Relaxed structures: P63/mmc Re(0001) on P212121 BaGeO3(001)

4 cells of Re(0001) on 1 of BaGeO3(001), with [1-100] along [100]; the film is strained by +3.6% and −3.6% in the plane and −0.1% along its normal. The learned potential PET-MAD placed the film on the substrate, for up to three pairs of terminations. DFT then relaxed up to 6 Å on each side of the interface, with the rest of the substrate held and the rest of the film rigid, and the same atoms of each slab alone.

The interface (Ba6Ge6O18Re24), relaxed in r2SCAN+rVV10:
54
Lattice="4.5937 0 0 0 5.7 0 0 0 44.8" pbc="T T F"
O 1.079 5.239 7.219
Ba 3.303 1.008 7.622
O 1.075 2.298 8.15
Ge 0.784 3.985 8.333
O 3.581 4.011 8.672
O 1.282 4.425 10.034
Ge 3.059 4.561 10.302
O 3.354 0.567 10.386
Ba 0.997 1.796 11.106
O 3.405 3.496 11.606
O 1.17 0.644 13.48
Ba 3.554 4.665 13.957
O 1.196 3.449 14.611
Ge 1.488 1.754 14.76
O 3.272 1.648 15.077
O 0.975 1.202 16.402
Ge 3.785 1.097 16.719
O 3.493 5.101 16.868
Ba 1.257 3.885 17.523
O 3.467 2.206 17.999
O 1.138 5.058 19.911
Ba 3.321 1.006 20.306
O 1.072 2.267 20.926
Ge 0.819 3.956 21.209
O 3.664 4.209 21.578
O 1.381 4.401 22.852
Ge 3.13 4.287 23.329
Ba 1.099 1.438 23.735
O 3.457 0.101 24.049
O 3.435 2.794 24.098
Re 3.373 0.013 26.414
Re 3.371 2.869 26.409
Re 1.061 4.291 26.595
Re 1.062 1.44 26.661
Re 4.055 1.44 28.623
Re 4.068 4.289 28.596
Re 1.808 0.001 28.654
Re 1.808 2.878 28.654
Re 3.352 0.012 30.933
Re 1.047 1.438 30.921
Re 3.352 2.865 30.933
Re 1.046 4.289 30.928
Re 1.745 0.013 33.097
Re 4.042 1.438 33.097
Re 1.745 2.863 33.097
Re 4.042 4.288 33.097
Re 3.309 0.016 35.354
Re 1.012 1.441 35.354
Re 3.309 2.866 35.354
Re 1.012 4.291 35.354
Re 1.736 0.016 37.478
Re 4.032 1.441 37.478
Re 1.736 2.866 37.478
Re 4.032 4.291 37.478

The strained slab of P63/mmc Re(0001) alone (Re24), relaxed in r2SCAN+rVV10:
24
Lattice="4.5937 0 0 0 5.7 0 0 0 24" pbc="T T F"
Re 1.087 1.422 6.537
Re 3.384 2.847 6.537
Re 1.087 4.272 6.537
Re 3.384 5.697 6.537
Re 4.129 1.422 8.633
Re 1.832 2.847 8.633
Re 4.129 4.272 8.633
Re 1.832 5.697 8.633
Re 1.079 1.422 10.934
Re 3.375 2.847 10.934
Re 1.079 4.272 10.934
Re 3.375 5.697 10.934
Re 4.062 1.422 13.104
Re 1.765 2.847 13.104
Re 4.062 4.272 13.104
Re 1.765 5.697 13.104
Re 3.329 0 15.361
Re 1.032 1.425 15.361
Re 3.329 2.85 15.361
Re 1.032 4.275 15.361
Re 1.756 0 17.485
Re 4.053 1.425 17.485
Re 1.756 2.85 17.485
Re 4.053 4.275 17.485
